Relaxed crystal structures

La6Ge2SbTe3 (C2/m), relaxed in r2SCAN+rVV10:
{"group": "C2/m", "cell": {"a": 19.842, "b": 4.516, "c": 9.146, "beta": 103.83}, "sites": [["La", "4i", 0.1669, 0, 0.1038], ["La", "4i", 0.1727, 0, 0.5693], ["La", "4i", 0.4914, 0, 0.75], ["Ge", "4i", 0.3329, 0, 0.6665], ["Sb", "2a", 0, 0, 0], ["Te", "2c", 0, 0, 0.5], ["Te", "4i", 0.3361, 0, 0.1667]]}

Ge5Te6 (R-3m), relaxed in r2SCAN+rVV10:
{"group": "R-3m", "cell": {"a": 4.071, "c": 62.093}, "sites": [["Ge", "3a", 0, 0, 0], ["Ge", "6c", 0, 0, 0.2754], ["Ge", "6c", 0, 0, 0.451], ["Te", "6c", 0, 0, 0.0833], ["Te", "6c", 0, 0, 0.1918], ["Te", "6c", 0, 0, 0.3609]]}

Ge2Te3 (P-31m), relaxed in r2SCAN+rVV10:
{"group": "P-31m", "cell": {"a": 6.936, "c": 7.08}, "sites": [["Ge", "2c", "1/3", "2/3", 0], ["Ge", "2e", 0, 0, 0.1705], ["Te", "6k", 0.358, 0, 0.2683]]}

Ge2Te3 (C2/m), relaxed in r2SCAN+rVV10:
{"group": "C2/m", "cell": {"a": 8.159, "b": 12.796, "c": 6.775, "beta": 86.3}, "sites": [["Ge", "8j", 0.1437, 0.3508, 0.9372], ["Te", "8j", 0.3138, 0.3262, 0.2465], ["Te", "4i", 0.2921, 0, 0.312]]}
